Relaxed structures: amorphous SiO2/HfO2 with an oxide layer of 75% In and 25% Zr

Each slab has the added oxide between SiO2 below and HfO2 above. Learned potentials melted, quenched and relaxed it. DFT then relaxed only its middle, for up to 12 steps.

A slab (Hf24In6O109Si24Zr2), relaxed in r2SCAN:
165
Lattice="10.5 0 0 0 10.5 0 0 0 29" pbc="T T F"
O 7.487 4.775 5.205
O 4.785 4.361 5.314
O 6.222 2.207 5.477
O 9.976 4.324 5.639
O 2.153 3.563 5.674
O 9.567 6.902 5.67
Si 6.265 3.812 5.763
O 1.538 8.068 5.89
O 0.274 1.742 5.964
Si 8.825 5.439 5.968
O 6.051 10.086 6.037
O 8.296 1.01 6.131
O 9.984 9.557 6.059
Si 0.625 3.317 6.208
Si 3.409 4.463 6.197
O 2.889 5.972 6.219
O 4.306 8.141 6.294
Si 10.488 8.053 6.408
Si 6.728 1.001 6.461
Si 9.77 0.587 6.552
Si 2.859 7.511 6.659
Si 5.507 8.925 7.04
O 6.395 3.799 7.384
O 8.242 5.737 7.455
O 6.797 7.999 7.478
O 3.838 4.085 7.731
O 0.604 3.731 7.763
O 6.477 1.127 8.089
O 0.049 7.833 8.06
O 9.853 0.628 8.159
O 2.609 7.785 8.243
Si 7.15 6.618 8.272
Si 5.287 4.387 8.393
O 4.895 9.647 8.359
O 5.663 5.964 8.46
Si 1.265 7.367 9.02
O 1.042 5.822 9.062
Si 5.48 0.41 9.182
Si 0.71 4.305 9.239
O 1.794 0.722 9.292
Si 0.196 0.559 9.509
O 5.481 3.655 9.789
O 7.712 6.797 9.786
O 4.182 1.075 9.89
O 9.777 4.145 10.026
O 1.978 3.756 10.052
O 10.381 9.739 10.382
O 6.396 0.217 10.515
O 10.443 1.757 10.528
Si 2.748 0.914 10.619
O 1.46 7.783 10.56
O 7.966 2.205 10.81
Si 9.408 2.873 10.971
Si 5.523 4.038 11.357
Si 7.511 6.564 11.402
Si 1.002 9.089 11.368
Si 6.825 1.358 11.585
Si 2.542 3.758 11.58
O 6.597 5.2 11.627
O 2.282 10.116 11.564
O 2.636 2.116 11.715
O 4.023 4.41 11.776
O 6.735 7.843 12.019
O 5.88 2.613 12.087
O 8.912 6.39 12.178
O 9.685 3.27 12.493
O 1.678 4.683 12.551
O 0.336 8.617 12.761
O 7.026 0.601 13.002
In 10.311 5.233 12.965
O 9.654 0.401 13.377
In 7.122 9.104 13.482
O 4.36 1.154 13.929
Si 10.265 9.533 14.007
Hf 9.915 2.122 14.295
O 1.439 2.426 14.271
In 6.07 2.092 14.512
O 4.625 7.446 14.504
O 8.077 2.855 14.576
Zr 2.689 0.767 14.737
O 8.93 8.773 14.699
O 5.764 4.152 14.802
O 1.016 9.942 14.899
O 10.233 4.598 14.984
O 6.224 9.157 15.463
Hf 5.052 5.736 15.577
In 8.145 4.502 15.73
Si 4.644 8.576 15.669
In 1.738 3.84 15.769
O 7.157 6.353 15.792
O 3.09 5.427 15.895
O 3.616 9.775 15.871
O 10.168 1.718 16.235
O 6.59 1.562 16.436
O 2.846 1.914 16.419
Zr 7.751 8.111 16.528
O 4.594 7.588 17.012
O 9.278 7.452 17.555
O 8.843 4.65 17.706
O 5 5.008 17.653
O 8.539 9.929 17.665
O 1.498 4.65 17.756
O 1.566 9.908 17.831
Hf 10.351 0.666 17.86
O 1.506 7.186 17.942
Hf 3.228 6.131 17.972
Hf 3.167 0.779 18.073
Hf 7.005 0.872 18.122
O 5.109 10.422 18.128
Hf 10.404 5.983 18.325
O 6.866 7.985 18.472
O 1.297 1.674 18.769
O 8.915 1.802 18.768
O 3.772 2.439 19.064
O 6.593 2.546 19.142
Hf 5.148 3.912 19.337
Hf 5.169 8.847 19.334
Hf 8.412 3.627 19.405
O 3.527 7.617 19.396
Hf 1.625 8.654 19.402
Hf 8.703 8.66 19.427
In 1.811 3.453 19.47
O 3.337 4.992 19.799
O 10.299 7.367 19.837
O 10.284 9.954 19.781
O 10.279 4.606 19.877
O 6.88 4.925 19.93
O 6.955 10.01 19.932
O 3.25 10.071 19.876
O 1.593 3.648 21.531
O 5.096 3.645 21.529
O 8.59 3.647 21.528
O 1.597 8.898 21.535
O 5.091 8.897 21.529
O 8.592 8.896 21.531
O 1.593 0.926 21.727
O 5.091 0.925 21.728
O 8.593 0.923 21.725
O 1.594 6.176 21.725
O 5.093 6.174 21.723
O 8.594 6.175 21.726
Hf 3.343 5.062 22.012
Hf 6.842 5.062 22.012
Hf 10.342 5.063 22.013
Hf 3.342 10.311 22.017
Hf 6.841 10.312 22.013
Hf 10.343 10.313 22.016
Hf 1.593 2.399 23.115
Hf 5.092 2.399 23.116
Hf 8.592 2.4 23.113
Hf 1.595 7.647 23.117
Hf 5.093 7.648 23.113
Hf 8.593 7.648 23.116
O 3.341 1.252 23.542
O 6.843 1.253 23.538
O 10.342 1.254 23.54
O 3.344 3.694 23.487
O 6.843 3.696 23.489
O 10.34 3.695 23.487
O 3.344 6.501 23.538
O 6.843 6.503 23.537
O 10.344 6.503 23.54
O 3.346 8.943 23.493
O 6.84 8.945 23.488
O 10.342 8.944 23.491

A slab (Hf24In6O109Si24Zr2), relaxed in r2SCAN:
165
Lattice="10.5 0 0 0 10.5 0 0 0 29" pbc="T T F"
O 8.751 1.072 5.285
O 0.899 1.515 5.402
O 9.747 3.645 5.492
O 7.981 8.925 5.562
O 6.188 0.344 5.763
O 3.649 1.097 5.817
O 9.071 6.394 5.769
Si 9.928 2.061 5.873
Si 7.746 10.481 6.002
O 7.373 4.471 6.141
Si 8.949 4.845 6.274
Si 2.13 1.106 6.4
Si 8.864 7.868 6.444
O 10.311 8.581 6.523
Si 5.07 1.144 6.615
O 5.533 2.681 6.781
O 1.906 10.106 6.977
Si 6.373 3.944 7.292
O 9.815 1.931 7.502
O 2.064 2.247 7.534
O 8.029 0.079 7.608
O 5.334 5.141 7.633
Si 0.784 9.171 7.66
O 9.45 4.824 7.831
O 8.181 7.773 7.929
O 4.922 0.519 8.115
O 1.421 7.861 8.346
Si 9.256 0.728 8.441
O 7.304 3.575 8.585
O 10.433 10.126 8.672
O 3.167 4.187 8.782
Si 4.35 5.271 8.901
Si 2.384 2.801 8.997
O 3.718 6.763 8.981
Si 8.53 4.477 9.15
Si 2.738 7.967 9.357
Si 4.204 0.378 9.539
Si 8.334 7.39 9.523
O 3.499 9.407 9.474
O 7.905 5.854 9.688
O 8.507 1.071 9.797
O 3.179 1.608 9.758
O 1.04 2.907 9.877
O 9.861 7.53 10.098
O 5.12 5.099 10.321
O 9.257 3.775 10.396
O 7.355 8.241 10.499
O 5.322 0.73 10.683
O 2.014 7.748 10.775
Si 10.482 2.969 11.088
Si 0.504 7.447 11.242
Si 8.462 1.002 11.401
O 2.857 4.752 11.541
O 9.93 1.579 11.756
Si 4.479 4.778 11.788
Si 5.649 1.799 11.878
O 7.262 1.966 11.92
O 4.92 3.212 12.022
O 0.575 6.026 11.973
Si 7.416 8.673 12.076
O 8.277 10.059 12.071
O 0.625 3.597 12.405
O 0.225 8.532 12.409
O 3.469 9.706 12.386
Si 1.577 4.879 12.52
O 5.955 8.997 12.686
O 4.788 5.784 12.999
O 8.054 7.578 13.077
O 5.182 1.027 13.245
In 1.613 9.863 13.179
Si 4.777 9.921 13.253
O 1.755 1.364 13.741
O 2.141 4.957 14.031
O 7.251 4.583 14.16
In 9.853 7.874 14.288
In 3.621 6.41 14.641
O 10.424 9.892 14.612
O 10.154 5.826 14.691
O 2.488 8.291 14.657
In 7.113 6.464 14.791
In 3.46 1.838 14.947
O 4.576 9.785 14.882
In 7.21 3.022 15.337
Hf 0.385 1.111 15.428
O 9.102 2.115 15.729
O 5.308 6.954 15.742
Si 3.225 9.32 15.702
O 5.275 2.313 15.805
O 8.517 7.633 15.816
O 2.304 0.126 15.86
O 1.753 2.763 15.918
Zr 0.8 4.882 15.862
O 2.214 6.19 16.239
O 3.551 8.73 17.173
O 0.223 0.952 17.532
O 7.234 3.485 17.464
O 0.153 3.547 17.628
O 0.107 6.088 17.587
O 7.165 6.175 17.634
O 0.209 8.639 17.609
O 3.682 3.551 17.713
O 7.114 8.726 17.698
O 7.175 1.02 17.764
O 3.702 1.065 17.783
Hf 5.503 7.421 17.848
Zr 8.864 7.591 17.846
Hf 8.915 2.244 17.969
Hf 5.413 2.269 17.968
Hf 2.004 2.385 18.049
Hf 1.855 7.368 17.958
O 3.734 6.427 18.12
Hf 7.203 4.893 19.189
Hf 0.202 10.068 19.152
Hf 7.123 10.095 19.186
Hf 3.658 10.15 19.224
Hf 0.1 4.871 19.262
Hf 3.751 4.853 19.276
O 2.008 8.982 19.327
O 5.265 8.97 19.264
O 5.512 3.718 19.411
O 8.884 3.688 19.432
O 8.934 9.03 19.377
O 1.908 3.783 19.487
O 1.862 1.027 19.64
O 9.036 1.016 19.604
O 8.931 6.26 19.619
O 5.425 0.998 19.674
O 1.737 6.286 19.663
O 5.592 6.253 19.677
O 0.183 5.118 21.335
O 3.675 5.111 21.333
O 7.176 5.112 21.33
O 0.175 10.367 21.33
O 3.676 10.363 21.328
O 7.18 10.361 21.329
O 0.178 2.396 21.521
O 3.678 2.389 21.525
O 7.18 2.388 21.524
O 0.18 7.644 21.524
O 3.678 7.637 21.527
O 7.179 7.638 21.525
Hf 1.926 1.277 21.81
Hf 5.427 1.275 21.812
Hf 8.93 1.276 21.814
Hf 1.928 6.525 21.819
Hf 5.428 6.524 21.816
Hf 8.93 6.527 21.815
Hf 0.179 3.861 22.916
Hf 3.677 3.86 22.916
Hf 7.179 3.859 22.914
Hf 0.179 9.114 22.914
Hf 3.679 9.111 22.913
Hf 7.18 9.111 22.913
O 1.926 2.712 23.34
O 5.429 2.712 23.338
O 8.93 2.712 23.342
O 1.928 5.155 23.295
O 5.426 5.153 23.288
O 8.925 5.154 23.286
O 1.928 7.965 23.343
O 5.429 7.963 23.339
O 8.93 7.962 23.341
O 1.927 10.406 23.283
O 5.428 10.404 23.285
O 8.927 10.404 23.289

A slab (Hf24In6O109Si24Zr2), relaxed in r2SCAN:
165
Lattice="10.5 0 0 0 10.5 0 0 0 30" pbc="T T F"
O 8.5 3.417 5.299
O 6.526 1.433 5.818
Si 7.221 2.867 6.219
O 3.839 0.305 6.387
O 5.876 3.805 6.432
Si 9.366 3.855 6.689
Si 5.399 0.698 6.784
O 9.153 5.465 6.841
O 0.466 3.497 6.909
O 6.089 9.77 7.052
O 1.533 9.385 7.238
Si 2.679 0.043 7.535
O 3.312 3.668 7.532
O 8.234 2.994 7.571
O 7.688 7.738 7.629
Si 4.943 3.433 7.742
O 1.906 1.447 7.767
Si 1.785 3.06 7.834
O 5.182 1.82 7.974
Si 8.811 6.591 7.962
O 10.291 7.312 8.154
Si 6.584 8.789 8.219
Si 1.046 8.331 8.417
O 5.242 8.067 8.842
O 5.672 4.279 8.922
O 2.461 7.602 8.861
O 3.459 9.999 8.881
O 8.081 5.749 9.159
O 1.367 3.552 9.33
O 7.314 9.8 9.268
Si 3.756 8.474 9.413
O 0.505 9.265 9.631
Si 6.689 5.145 9.86
O 5.896 6.276 10.752
Si 7.835 9.892 10.816
Si 1.016 3.545 10.894
O 7.066 3.935 10.879
O 4.047 8.358 10.979
O 8.36 0.901 11.145
O 10.041 2.868 11.111
O 0.839 5.105 11.246
O 9.049 8.884 11.239
Si 0.233 8.99 11.23
O 3.34 6.04 11.399
Si 4.67 6.97 11.609
O 0.999 7.582 11.723
O 6.444 9.723 11.671
O 2.114 2.803 11.86
O 5.653 1.74 12.004
Si 1.806 6.163 11.978
Si 9.065 2.01 12.05
Si 6.378 3.2 12.135
O 0.73 10.248 12.056
Si 5.594 0.229 12.629
O 7.819 2.833 12.875
O 4 10.385 12.898
O 5.44 4.17 12.979
O 5.063 7.366 13.126
In 1.32 1.362 13.177
O 9.819 1.702 13.446
O 2.155 5.463 13.443
In 3.628 3.682 13.682
O 2.207 8.706 13.939
O 7.716 7.474 14.118
O 6.277 10.446 14.086
Si 3.228 9.917 14.269
O 1.88 3.03 14.622
O 0.292 6.973 14.626
O 10.033 4.674 14.698
Hf 6.001 8.163 14.694
In 8.742 3.115 14.796
O 2.237 0.542 14.885
O 4.409 1.905 14.947
Hf 8.864 6.351 15.146
Si 1.506 7.898 15.119
Hf 1.404 5.037 15.331
O 4.283 9.38 15.387
O 7.575 4.775 15.56
O 2.591 6.82 15.7
O 3.818 4.249 15.85
Hf 5.55 0.73 15.959
O 8.842 1.759 16.175
O 5.507 6.827 16.177
O 6.709 9.412 16.374
Hf 2.664 2.183 16.481
In 5.733 4.643 16.453
O 0.995 8.671 16.466
O 9.087 7.513 16.704
O 1.424 3.784 16.882
O 6.256 2.358 17.014
In 3.826 7.39 17.251
O 4.088 0.712 17.372
O 0.647 6.149 17.398
Si 0.041 7.674 17.387
O 1.214 1.061 17.549
Hf 9.643 1.347 17.841
Si 7.507 9.223 17.779
O 8.892 10.033 17.779
O 7.383 7.795 18.521
Si 6.595 2.59 18.606
O 3.071 3.316 18.615
O 6.469 4.256 18.659
O 10.319 3.611 18.815
Zr 1.541 4.713 18.762
O 3.219 6.177 18.82
O 3.333 8.819 18.79
O 0.091 8.336 18.86
O 6.506 9.989 18.897
O 8.074 2.102 19.001
In 1.387 10.221 19.279
Hf 4.595 10.495 19.277
O 5.393 1.923 19.533
O 10.339 0.975 19.91
O 3.012 0.865 20.164
O 1.277 6.341 20.439
O 5.466 6.692 20.437
Zr 6.816 8.284 20.412
Hf 3.51 2.781 20.455
Hf 10.012 2.79 20.546
Hf 6.718 5.104 20.517
Hf 3.063 7.443 20.455
O 8.278 6.503 20.584
Hf 10.028 7.496 20.652
O 1.552 3.599 20.847
O 1.589 8.895 20.947
O 4.96 9.247 20.936
O 8.645 9.026 21.024
O 8.399 3.91 21.063
O 5.005 4.048 21.059
O 3.269 7.843 22.649
O 3.268 2.591 22.657
O 6.764 2.595 22.66
O 10.27 2.599 22.656
O 6.769 7.846 22.653
O 10.269 7.848 22.657
O 3.269 5.117 22.845
O 6.77 5.121 22.847
O 6.771 10.374 22.846
O 10.27 10.375 22.843
O 10.268 5.125 22.854
O 3.27 10.37 22.851
Hf 1.516 4.006 23.14
Hf 5.019 4.002 23.139
Hf 8.52 4.009 23.141
Hf 1.519 9.257 23.135
Hf 5.021 9.256 23.135
Hf 8.52 9.258 23.136
Hf 3.27 1.34 24.242
Hf 6.77 1.34 24.241
Hf 10.271 1.342 24.238
Hf 3.27 6.59 24.232
Hf 6.77 6.593 24.236
Hf 10.27 6.595 24.242
O 1.516 2.634 24.614
O 5.015 2.635 24.618
O 8.521 2.634 24.611
O 1.522 7.886 24.608
O 5.019 7.885 24.607
O 8.519 7.887 24.609
O 1.518 0.192 24.664
O 5.022 0.193 24.663
O 8.521 0.192 24.663
O 1.521 5.444 24.665
O 5.019 5.444 24.659
O 8.517 5.445 24.67

A slab (Hf24In6O109Si24Zr2), relaxed in r2SCAN:
165
Lattice="10.5 0 0 0 10.5 0 0 0 29" pbc="T T F"
O 1.021 2.878 5.249
O 8.848 3.365 5.228
O 9.662 0.844 5.379
O 3.728 3.622 5.414
O 1.872 5.429 5.435
O 8.934 8.699 5.376
O 8.555 5.945 5.458
O 5.6 1.878 5.717
O 6.349 4.383 5.71
Si 10.038 2.383 5.768
Si 2.183 3.877 5.844
Si 7.954 4.515 5.975
O 3.03 7.819 6.063
Si 8.817 10.15 6.111
Si 5.149 3.364 6.162
Si 9.135 7.288 6.177
O 4.617 9.996 6.231
O 7.244 10.468 6.227
Si 1.817 6.752 6.391
O 0.26 7.228 6.355
Si 5.798 0.552 6.607
Si 4.233 8.568 6.897
O 5.679 7.827 7.093
O 10.024 2.492 7.396
O 2.139 3.711 7.465
O 8.223 7.359 7.536
O 8.171 4.303 7.59
O 9.385 9.998 7.612
O 4.959 3.397 7.79
O 2.187 6.271 7.902
O 5.723 0.973 8.189
Si 9.48 3.697 8.338
Si 6.803 7.678 8.261
O 0.044 4.913 8.441
O 3.749 8.803 8.412
O 1.15 9.013 8.409
Si 1.66 4.864 8.497
O 3.146 0.874 8.677
Si 4.511 1.896 8.725
Si 10.202 9.527 8.893
Si 2.586 9.768 9.037
O 6.694 9.007 9.157
O 6.606 6.418 9.291
O 8.925 3.064 9.671
O 9.696 8.392 9.89
O 10.407 0.409 9.96
O 2.278 4.562 9.953
O 4.807 2.048 10.336
O 2.382 9.54 10.627
Si 6.407 8.985 10.744
Si 6.983 6.216 10.861
O 6.588 0.047 11.113
O 8.002 4.97 11.12
Si 8.402 3.333 11.161
O 4.945 8.498 11.281
In 0.687 8.639 11.297
Si 5.899 1.488 11.423
Si 2.234 5.239 11.421
O 2.982 6.703 11.382
O 7.39 7.788 11.355
Si 0.049 1.117 11.478
O 6.995 2.65 11.56
O 5.569 5.945 11.649
O 0.67 5.499 11.748
O 1.53 1.665 11.795
O 9.519 2.366 11.901
Si 4.458 7.115 11.98
O 10.233 10.288 12.469
O 2.964 4.376 12.564
O 9.936 7.59 12.603
O 5.161 1.283 12.886
Si 10.357 6.056 13.054
In 2.882 2.313 13.162
O 9.167 5.066 13.433
O 4.324 7.148 13.601
Zr 8.792 9.068 13.668
O 7.482 0.075 13.758
O 7.512 7.622 14.147
Si 5.954 0.463 14.205
O 0.927 6.364 14.231
O 5.139 9.576 14.404
In 3.868 5.305 14.467
O 4.026 3.33 14.661
O 2.399 1.365 14.986
In 7.839 5.149 14.967
O 10.155 8.944 15.17
Zr 5.882 7.925 15.252
O 5.862 5.824 15.38
In 1.161 10.367 15.362
O 5.921 1.381 15.5
Hf 0.834 7.15 16.03
O 2.248 8.664 15.974
O 2.571 5.801 16.094
O 9.375 6.072 16.15
O 7.944 3.457 16.159
In 4.155 2.099 16.316
O 7.138 8.961 16.426
O 1.257 0.059 17.454
O 4.416 3.948 17.625
O 4.555 7.646 17.608
O 4.106 0.435 17.697
O 9.939 7.804 17.734
O 9.105 0.595 17.784
Hf 8.351 2.584 17.803
O 9.96 3.955 17.872
Hf 3.408 5.781 17.891
Hf 8.324 9.184 17.928
Hf 2.832 9.3 17.908
Hf 8.806 5.735 18.043
O 1.942 7.335 18.102
O 6.517 2.005 18.548
O 7.444 7.18 18.543
O 7.445 4.371 18.734
O 2.112 5.025 19.13
Hf 0.303 0.577 19.215
O 6.751 9.583 19.164
Hf 5.327 0.566 19.312
O 1.572 2.09 19.265
Hf 5.579 3.811 19.268
Hf 5.688 7.735 19.301
Hf 0.65 3.772 19.449
Hf 0.49 7.748 19.455
O 4.797 5.808 19.628
O 1.642 9.425 19.596
O 9.508 2.25 19.819
O 9.884 5.89 19.764
O 4.274 9.244 19.774
O 9.562 9.258 19.812
O 4.413 2.284 19.936
O 0.284 0.533 21.469
O 5.537 0.536 21.489
O 0.285 4.028 21.473
O 5.535 4.035 21.488
O 0.285 7.534 21.471
O 5.538 7.53 21.487
O 3.009 0.532 21.676
O 8.256 0.529 21.673
O 3.011 4.029 21.679
O 8.256 4.031 21.666
O 3.012 7.534 21.678
O 8.257 7.529 21.663
Hf 4.127 2.28 21.974
Hf 9.374 2.281 21.951
Hf 4.128 5.782 21.971
Hf 9.375 5.78 21.951
Hf 4.126 9.283 21.971
Hf 9.373 9.28 21.95
Hf 1.533 0.53 23.059
Hf 6.792 0.528 23.07
Hf 1.537 4.027 23.061
Hf 6.792 4.03 23.068
Hf 1.536 7.531 23.059
Hf 6.794 7.527 23.066
O 0.242 2.279 23.426
O 5.498 2.284 23.448
O 0.243 5.781 23.425
O 5.497 5.781 23.447
O 0.241 9.286 23.424
O 5.496 9.283 23.442
O 2.684 2.277 23.495
O 7.94 2.281 23.484
O 2.683 5.78 23.488
O 7.941 5.78 23.482
O 2.682 9.28 23.492
O 7.94 9.274 23.484

A slab (Hf24In6O109Si24Zr2), relaxed in r2SCAN:
165
Lattice="10.5 0 0 0 10.5 0 0 0 29" pbc="T T F"
O 0.058 4.29 5.109
O 0.013 8.662 5.101
O 9.067 2.102 5.217
O 8.322 10.027 5.179
O 1.52 6.485 5.351
O 8.272 7.332 5.374
O 2.578 8.879 5.44
O 6.614 1.457 5.498
O 2.605 4.09 5.474
O 8.034 4.657 5.571
Si 9.26 3.594 5.778
Si 1.323 4.971 5.848
Si 1.286 8.006 5.829
Si 9.034 8.709 5.75
Si 8.101 0.973 5.853
O 4.821 10.1 5.864
O 4.25 2.17 5.958
O 4.728 7.453 5.995
O 4.949 4.838 6.296
Si 3.943 8.838 6.291
Si 5.319 1.043 6.354
Si 3.852 3.66 6.386
Si 8.076 6.075 6.378
Si 5.199 6.271 7.001
O 6.773 6.34 7.262
O 9.481 3.463 7.395
O 1.049 8.034 7.441
O 9.126 8.83 7.375
O 8.233 0.871 7.476
O 1.112 4.947 7.476
O 9.29 6.03 7.459
O 5.707 0.946 7.944
O 3.523 3.583 7.946
O 3.565 8.89 7.87
Si 10.117 4.784 8.099
O 4.507 6.543 8.448
Si 10.39 8.672 8.377
Si 7.152 0.854 8.695
O 1.491 1.993 8.723
O 0.35 10.169 8.655
Si 4.192 7.998 9.095
Si 2.609 3.129 9.201
O 7.667 2.299 9.462
Si 0.829 0.831 9.614
O 9.652 4.263 9.638
O 9.942 7.893 9.674
O 1.797 4.396 9.844
O 5.63 8.29 9.751
O 6.921 10.458 10.013
Si 9.032 2.809 10.237
O 3.016 8.216 10.194
O 10.058 1.548 10.264
O 3.635 2.575 10.33
O 1.843 0.171 10.683
Si 2.915 9.55 11.13
O 4.376 10.242 11.139
Si 9.909 7.412 11.221
Si 5.944 0.065 11.331
Si 1.644 5.136 11.277
O 0.751 6.497 11.295
In 6.677 7.576 11.288
O 8.473 6.709 11.489
In 4.772 3.48 11.655
O 3.224 5.332 11.7
O 8.796 2.907 11.86
O 5.9 1.579 11.997
O 9.957 8.757 12.146
O 0.93 4.199 12.362
O 6.665 9.569 12.411
O 2.452 8.979 12.537
O 5.783 4.702 12.851
O 5.373 7.473 12.914
O 9.09 0.504 13.298
Si 9.057 2.168 13.305
In 3.913 6.079 13.464
Si 9.701 9.495 13.572
In 6.239 1.379 14.042
O 7.753 2.726 14.148
Si 2.201 9.008 14.129
O 10.34 2.579 14.151
Hf 0.685 4.332 14.273
O 10.462 6.201 14.289
Hf 6.429 8.394 14.348
O 0.614 9.377 14.388
O 2.614 4.283 14.529
O 8.613 8.656 14.493
O 2.685 7.502 14.601
O 5.191 2.931 14.823
Hf 6.59 4.569 14.849
O 7.255 6.559 14.828
O 3.112 10.191 14.751
O 6.098 10.275 15.164
O 4.751 5.538 15.272
Zr 9.157 6.729 15.567
O 8.757 4.686 15.685
O 5.054 8.143 15.774
Zr 3.618 3.361 16.061
Hf 4.341 10.007 16.318
Hf 3.489 6.784 16.559
O 1.853 2.685 16.744
O 1.571 6.282 16.868
O 6.483 4.463 16.962
O 4.394 1.481 17.055
O 2.839 8.816 17.135
O 8.445 2.194 17.438
O 3.784 4.776 17.407
Hf 8.465 4.141 17.663
O 9.099 6.416 17.671
O 8.655 9.406 18.07
O 5.092 9.781 18.234
O 4.704 6.882 18.251
O 10.297 3.951 18.477
O 0.322 0.588 18.612
Hf 1.255 2.468 18.576
Hf 5.423 4.977 18.598
Hf 8.748 0.77 18.716
In 0.911 5.766 18.702
In 1.671 9.339 18.735
Hf 4.824 1.25 19.042
Hf 8.832 7.804 19.171
O 2.716 1.059 19.341
O 4.94 3.208 19.32
O 2.229 4.137 19.417
O 0.449 7.794 19.374
O 6.804 0.812 19.494
O 7.389 4.542 19.45
O 6.907 7.531 19.517
Hf 5.079 8.386 19.57
O 3.068 7.933 20.037
O 8.943 1.757 20.586
O 0.953 2.319 20.843
O 4.182 10.26 20.788
O 0.707 5.666 20.951
O 8.902 6.7 21.025
O 5.486 5.914 21.141
O 9.075 9.53 21.081
O 6.39 9.288 21.222
Hf 2.279 0.737 21.422
Hf 1.993 4.083 21.387
Hf 6.977 4.395 21.408
Hf 7.419 0.634 21.49
O 6.282 2.473 21.563
Hf 1.885 7.344 21.644
O 1.427 9.313 21.759
O 3.306 2.633 21.914
Hf 7.557 7.817 22.17
Hf 9.977 2.319 22.332
O 2.921 5.539 22.393
O 8.61 3.814 22.454
Hf 9.765 5.626 22.55
Hf 4.765 9.454 22.625
Hf 10.15 9.597 22.791
O 0.798 0.869 22.943
O 7.487 5.89 22.856
O 3.468 7.867 22.851
O 8.799 0.775 22.998
Hf 4.892 2.224 22.995
O 0.573 4.007 22.975
Hf 4.775 6.127 22.956
O 0.349 7.287 23.036
O 6.083 0.534 23.116
O 3.57 0.516 23.155
O 5.854 7.84 23.389
O 5.223 4.174 23.47
O 8.616 8.575 23.563

A slab (Hf24In6O109Si24Zr2), relaxed in r2SCAN:
165
Lattice="10.5 0 0 0 10.5 0 0 0 29" pbc="T T F"
O 4.976 3.59 5.277
O 7.311 4.863 5.328
O 5.118 6.359 5.337
O 6.064 8.851 5.389
O 5.819 0.955 5.478
O 8.28 0.032 5.609
O 8.697 2.614 5.583
O 0.345 1.408 5.655
O 3.318 1.573 5.755
Si 5.746 4.946 5.793
Si 4.845 2.131 6.029
O 3.46 8.271 5.992
Si 6.719 10.214 6.014
Si 8.514 4.124 6.141
O 9.864 5.05 6.086
Si 5.002 7.804 6.067
Si 9.296 1.217 6.159
Si 1.825 1.175 6.333
O 1.703 10.051 6.339
O 1.164 7.209 6.544
Si 2.095 8.552 6.819
Si 0.31 5.913 7.118
O 5.679 4.941 7.426
O 5.481 2.404 7.539
O 1.847 2.175 7.621
O 7.958 3.794 7.637
O 5.318 7.782 7.667
O 6.62 9.999 7.651
O 9.252 0.925 7.788
O 1.253 4.799 7.85
Si 6.4 3.652 8.11
O 9.771 6.56 8.143
O 2.117 8.838 8.417
Si 1.799 3.466 8.6
Si 5.643 9.071 8.6
O 8.858 8.914 8.818
O 4.357 10.012 8.918
Si 8.88 0.072 9.103
O 3.231 3.947 9.23
Si 9.519 7.548 9.422
Si 2.921 9.616 9.565
O 7.501 0.709 9.669
O 6.64 3.27 9.679
O 0.89 2.826 9.82
O 6.194 8.493 9.975
O 2.268 0.537 10.066
O 0.455 7.678 10.12
O 10.092 0.44 10.167
Si 6.52 1.802 10.405
Si 0.878 1.349 10.53
O 4.944 1.529 10.465
O 8.407 7.179 10.569
Si 3.45 4.721 10.651
O 2.437 5.983 10.691
O 2.856 8.59 10.818
O 4.971 5.178 11.012
Si 1.729 7.403 11.086
Si 7.144 8.016 11.19
O 3.05 3.616 11.79
O 7.05 1.587 11.949
In 3.622 1.485 11.952
O 7.508 9.383 12.006
O 1.19 1.5 12.116
O 6.342 7.064 12.208
Si 5.612 5.64 12.463
O 1.183 7.39 12.562
Si 6.797 0.173 12.723
O 5.161 10.458 12.842
O 6.698 4.6 13.081
O 4.389 5.777 13.512
In 2.739 4.265 13.729
O 2.225 10.08 13.867
O 3.353 2.023 13.966
O 7.398 0.296 14.214
Hf 1.124 1.4 14.221
O 8.226 2.816 14.289
In 1.736 8.099 14.348
Si 7.634 4.32 14.395
O 8.811 5.407 14.483
O 1.001 3.401 14.611
In 4.198 9.954 14.601
O 2.017 5.924 14.746
O 9.862 0.873 14.878
Si 8.328 1.375 15.025
O 3.713 8.118 15.266
In 0.084 5.529 15.362
O 3.956 4.134 15.616
In 3.977 6.168 15.685
O 6.744 4.357 15.769
O 5.088 0.688 15.986
Zr 3.798 2.252 16.028
O 0.541 7.627 15.982
O 2.025 1.094 16.059
O 7.8 1.47 16.551
O 10.35 5.548 17.564
O 5.104 6.136 17.578
Hf 6.4 0.556 17.704
O 5.357 2.561 17.691
O 2.729 2.778 17.737
Hf 6.425 4.439 17.692
O 2.41 5.938 17.677
O 7.647 6.14 17.749
O 2.44 9.407 17.677
O 7.66 9.361 17.676
O 0.115 2.51 17.843
O 5.185 9.327 17.824
O 10.454 9.588 17.824
Zr 1.281 0.675 17.925
Hf 1.206 7.813 17.866
Hf 1.316 4.211 18.248
Hf 6.54 7.77 18.235
O 7.985 3.968 18.91
O 7.94 0.859 19.192
Hf 9.096 5.943 19.177
Hf 3.786 9.478 19.244
Hf 9.041 9.553 19.218
Hf 9.213 2.409 19.289
Hf 4.021 2.539 19.314
Hf 3.785 6.02 19.289
O 2.738 0.797 19.357
O 10.466 7.559 19.514
O 2.7 7.725 19.489
O 5.249 0.767 19.631
O 5.253 4.33 19.614
O 7.978 7.759 19.64
O 2.687 4.287 19.714
O 10.466 0.723 19.759
O 10.438 4.266 19.783
O 5.226 7.649 19.773
O 4.084 2.485 21.383
O 9.335 2.481 21.382
O 4.087 5.978 21.377
O 9.334 5.983 21.378
O 4.084 9.494 21.375
O 9.332 9.493 21.374
O 1.359 2.483 21.581
O 6.61 2.48 21.571
O 1.357 5.98 21.575
O 6.608 5.976 21.578
O 1.357 9.485 21.571
O 6.606 9.479 21.575
Hf 0.241 0.733 21.866
Hf 5.491 0.73 21.863
Hf 0.243 4.23 21.869
Hf 5.491 4.227 21.869
Hf 0.244 7.733 21.861
Hf 5.497 7.728 21.865
Hf 2.828 2.481 22.969
Hf 8.075 2.478 22.964
Hf 2.829 5.98 22.96
Hf 8.079 5.977 22.963
Hf 2.828 9.485 22.959
Hf 8.079 9.482 22.96
O 4.117 0.733 23.337
O 9.366 0.73 23.338
O 4.119 4.232 23.341
O 9.367 4.232 23.337
O 4.121 7.734 23.33
O 9.371 7.734 23.331
O 1.675 0.73 23.392
O 6.924 0.73 23.389
O 1.679 4.234 23.395
O 6.927 4.226 23.393
O 1.682 7.733 23.383
O 6.932 7.728 23.389
